Relaxed structures: Fm-3m Rb2S(110) on I4/mmm Na2HgO2(110)

3 cells of Rb2S(110) on 4 of Na2HgO2(110), with [1-1-2] along [1-10]; the film is strained by +0.2% and −0.4% in the plane and +0.1% along its normal. The learned potential PET-MAD placed the film on the substrate, for up to three pairs of terminations. DFT then relaxed up to 6 Å on each side of the interface, with the rest of the substrate held and the rest of the film rigid, and the same atoms of each slab alone.

The interface (32 Hg, 64 Na, 64 O, 42 Rb and 21 S atoms), relaxed in r2SCAN+rVV10:
223
Lattice="-9.4724 0 0 0 -13.312 0 0 0 50.4" pbc="T T F"
Hg -9.465 -6.658 7.193
Hg -4.729 -6.658 7.193
Hg -7.097 -0.002 7.193
Hg -2.361 -0.002 7.193
O -7.105 -11.338 7.255
O -2.369 -11.338 7.255
Na -4.736 -10.914 7.307
Na 0 -10.914 7.307
Na -7.101 -9.057 7.311
Na -2.365 -9.057 7.311
O -9.471 -8.633 7.257
O -4.734 -8.633 7.257
O -4.737 -4.682 7.255
O 0 -4.682 7.255
Na -7.104 -4.258 7.307
Na -2.368 -4.258 7.307
Na -9.47 -2.401 7.311
Na -4.733 -2.401 7.311
O -7.103 -1.977 7.257
O -2.366 -1.977 7.257
O -4.737 -11.328 9.662
O -0.001 -11.328 9.662
Na -7.105 -10.963 9.662
Na -2.369 -10.963 9.662
Na -4.735 -9.006 9.662
Na 0.001 -9.006 9.662
O -7.104 -8.642 9.666
O -2.367 -8.642 9.666
Hg -7.101 -6.657 9.659
Hg -2.365 -6.657 9.659
O -7.106 -4.672 9.662
O -2.369 -4.672 9.662
Na -4.737 -4.307 9.662
Na 0 -4.307 9.662
Na -7.103 -2.35 9.662
Na -2.367 -2.35 9.662
O -4.735 -1.986 9.666
O 0.001 -1.986 9.666
Hg -9.469 -0.001 9.659
Hg -4.733 -0.001 9.659
O -7.104 -11.317 12.038
O -2.368 -11.317 12.038
Na -4.736 -10.947 12.038
Na 0 -10.947 12.038
Na -7.104 -9.021 12.038
Na -2.368 -9.021 12.038
O -4.736 -8.651 12.038
O 0 -8.651 12.038
Hg -4.736 -6.656 12.038
Hg 0 -6.656 12.038
O -4.736 -4.661 12.038
O 0 -4.661 12.038
Na -7.104 -4.291 12.038
Na -2.368 -4.291 12.038
Na -4.736 -2.365 12.038
Na 0 -2.365 12.038
O -7.104 -1.995 12.038
O -2.368 -1.995 12.038
Hg -7.104 0 12.038
Hg -2.368 0 12.038
O -4.736 -11.317 14.406
O 0 -11.317 14.406
Na -7.104 -10.947 14.406
Na -2.368 -10.947 14.406
Na -4.736 -9.021 14.406
Na 0 -9.021 14.406
O -7.104 -8.651 14.406
O -2.368 -8.651 14.406
Hg -7.104 -6.656 14.406
Hg -2.368 -6.656 14.406
O -7.104 -4.661 14.406
O -2.368 -4.661 14.406
Na -4.736 -4.291 14.406
Na 0 -4.291 14.406
Na -7.104 -2.365 14.406
Na -2.368 -2.365 14.406
O -4.736 -1.995 14.406
O 0 -1.995 14.406
Hg -4.736 0 14.406
Hg 0 0 14.406
O -7.104 -11.317 16.774
O -2.368 -11.317 16.774
Na -4.736 -10.947 16.774
Na 0 -10.947 16.774
Na -7.104 -9.021 16.774
Na -2.368 -9.021 16.774
O -4.736 -8.651 16.774
O 0 -8.651 16.774
Hg -4.736 -6.656 16.774
Hg 0 -6.656 16.774
O -4.736 -4.661 16.774
O 0 -4.661 16.774
Na -7.104 -4.291 16.774
Na -2.368 -4.291 16.774
Na -4.736 -2.365 16.774
Na 0 -2.365 16.774
O -7.104 -1.995 16.774
O -2.368 -1.995 16.774
Hg -7.104 0 16.774
Hg -2.368 0 16.774
O -4.736 -11.317 19.142
O 0 -11.317 19.142
Na -7.104 -10.947 19.142
Na -2.368 -10.947 19.142
Na -4.736 -9.021 19.142
Na 0 -9.021 19.142
O -7.104 -8.651 19.142
O -2.368 -8.651 19.142
Hg -7.104 -6.656 19.142
Hg -2.368 -6.656 19.142
O -7.104 -4.661 19.142
O -2.368 -4.661 19.142
Na -4.736 -4.291 19.142
Na 0 -4.291 19.142
Na -7.104 -2.365 19.142
Na -2.368 -2.365 19.142
O -4.736 -1.995 19.142
O 0 -1.995 19.142
Hg -4.736 0 19.142
Hg 0 0 19.142
O -7.199 -11.35 21.434
O -2.298 -1.959 21.438
Hg -2.343 -13.293 21.538
Na -4.774 -10.973 21.48
Na -7.134 -8.989 21.477
O -4.764 -8.636 21.494
O -0.043 -8.635 21.544
Hg -4.735 -6.654 21.516
Hg -0.004 -6.657 21.525
O -9.434 -4.678 21.534
O -4.712 -4.672 21.503
Na -2.344 -4.325 21.484
Na -4.709 -2.338 21.495
Hg -7.141 -0.016 21.536
O -2.394 -11.32 21.634
Na -0.062 -10.956 21.552
Na -2.408 -9.004 21.584
Na -7.07 -4.303 21.575
Na -9.422 -2.352 21.553
O -7.081 -1.989 21.631
Na -7.219 -10.892 23.654
Na -2.278 -2.41 23.659
O -5.009 -11.359 23.812
Na -4.814 -9.097 23.769
Na -4.668 -4.224 23.787
Hg -4.754 0.001 23.82
Na -0.072 -8.848 23.897
O -7.138 -8.699 23.884
O -2.333 -4.606 23.9
Na -9.411 -4.453 23.871
O -4.493 -1.954 23.869
O -2.498 -8.588 24.026
Hg -7.127 -6.723 23.967
Hg -2.341 -6.589 23.999
O -6.997 -4.731 24.019
O -9.42 -11.329 24.143
O -0.063 -1.991 24.095
Hg 0 -0.005 24.149
Na -2.536 -10.943 24.175
Na -6.985 -2.38 24.19
S -0.092 -6.673 26.378
Rb -6.263 -12.044 26.72
Rb -0.083 -10.179 26.731
Rb -0.164 -3.158 26.697
Rb -3.46 -1.306 26.747
Rb -3.122 -8.111 26.85
Rb -6.586 -5.222 26.878
S -3.11 -11.341 26.978
S -6.596 -1.996 26.995
Rb -8.011 -7.755 29.337
Rb -1.684 -5.604 29.333
S -4.848 -6.679 29.413
S -7.969 -11.037 29.49
Rb -4.822 -10.036 29.532
Rb -4.883 -3.322 29.539
S -1.736 -2.325 29.488
Rb -1.62 -12.324 29.583
Rb -8.095 -1.033 29.593
Rb -6.431 -12.228 32.202
S -3.273 -11.119 32.202
Rb -0.116 -10.009 32.202
Rb -3.273 -7.791 32.202
S -0.116 -6.681 32.202
Rb -6.431 -5.572 32.202
Rb -0.116 -3.353 32.202
S -6.431 -2.244 32.202
Rb -3.273 -1.135 32.202
Rb -1.694 -12.228 34.933
S -8.009 -11.119 34.933
Rb -4.852 -10.009 34.933
Rb -8.009 -7.791 34.933
S -4.852 -6.681 34.933
Rb -1.694 -5.572 34.933
Rb -4.852 -3.353 34.933
S -1.694 -2.244 34.933
Rb -8.009 -1.135 34.933
Rb -6.431 -12.228 37.665
S -3.273 -11.119 37.665
Rb -0.116 -10.009 37.665
Rb -3.273 -7.791 37.665
S -0.116 -6.681 37.665
Rb -6.431 -5.572 37.665
Rb -0.116 -3.353 37.665
S -6.431 -2.244 37.665
Rb -3.273 -1.135 37.665
Rb -1.675 -12.234 40.348
Rb -4.872 -10.002 40.347
Rb -7.989 -7.797 40.348
Rb -1.715 -5.565 40.347
Rb -4.832 -3.36 40.348
Rb -8.03 -1.127 40.347
S -8.012 -11.118 40.495
S -4.854 -6.68 40.495
S -1.697 -2.243 40.495
S -3.278 -11.119 42.942
S -0.12 -6.681 42.942
S -6.435 -2.244 42.942
Rb -6.348 -12.28 43.178
Rb -0.2 -9.95 43.174
Rb -3.19 -7.842 43.178
Rb -6.515 -5.513 43.174
Rb -0.033 -3.405 43.178
Rb -3.358 -1.075 43.174

The strained slab of Fm-3m Rb2S(110) alone (42 Rb and 21 S atoms), relaxed in r2SCAN+rVV10:
63
Lattice="-9.4724 0 0 0 -13.312 0 0 0 30.24" pbc="T T F"
Rb -6.374 -12.278 6.882
Rb -0.226 -9.948 6.895
Rb -3.217 -7.842 6.876
Rb -6.535 -5.519 6.9
Rb -0.062 -3.398 6.882
Rb -3.389 -1.075 6.891
S -3.298 -11.12 7.117
S -0.142 -6.681 7.118
S -6.459 -2.242 7.127
S -8.032 -11.119 9.564
S -4.873 -6.689 9.565
S -1.717 -2.25 9.569
Rb -1.685 -12.243 9.702
Rb -4.898 -10.006 9.703
Rb -8.006 -7.803 9.704
Rb -1.737 -5.566 9.708
Rb -4.851 -3.371 9.708
Rb -8.062 -1.119 9.711
Rb -6.45 -12.234 12.387
S -3.292 -11.125 12.387
Rb -0.135 -10.015 12.387
Rb -3.292 -7.797 12.387
S -0.135 -6.688 12.387
Rb -6.45 -5.578 12.387
Rb -0.135 -3.36 12.387
S -6.45 -2.25 12.387
Rb -3.292 -1.141 12.387
Rb -1.713 -12.234 15.119
S -8.028 -11.125 15.119
Rb -4.871 -10.015 15.119
Rb -8.028 -7.797 15.119
S -4.871 -6.688 15.119
Rb -1.713 -5.578 15.119
Rb -4.871 -3.36 15.119
S -1.713 -2.25 15.119
Rb -8.028 -1.141 15.119
Rb -6.45 -12.234 17.85
S -3.292 -11.125 17.85
Rb -0.135 -10.015 17.85
Rb -3.292 -7.797 17.85
S -0.135 -6.688 17.85
Rb -6.45 -5.578 17.85
Rb -0.135 -3.36 17.85
S -6.45 -2.25 17.85
Rb -3.292 -1.141 17.85
Rb -1.694 -12.24 20.534
Rb -4.891 -10.008 20.532
Rb -8.008 -7.803 20.534
Rb -1.734 -5.571 20.532
Rb -4.851 -3.366 20.534
Rb -8.049 -1.134 20.532
S -8.031 -11.124 20.681
S -4.873 -6.687 20.681
S -1.716 -2.249 20.681
S -3.297 -11.125 23.128
S -0.139 -6.687 23.128
S -6.454 -2.25 23.128
Rb -6.367 -12.286 23.364
Rb -0.219 -9.956 23.36
Rb -3.209 -7.848 23.364
Rb -6.534 -5.519 23.36
Rb -0.052 -3.411 23.364
Rb -3.377 -1.081 23.36
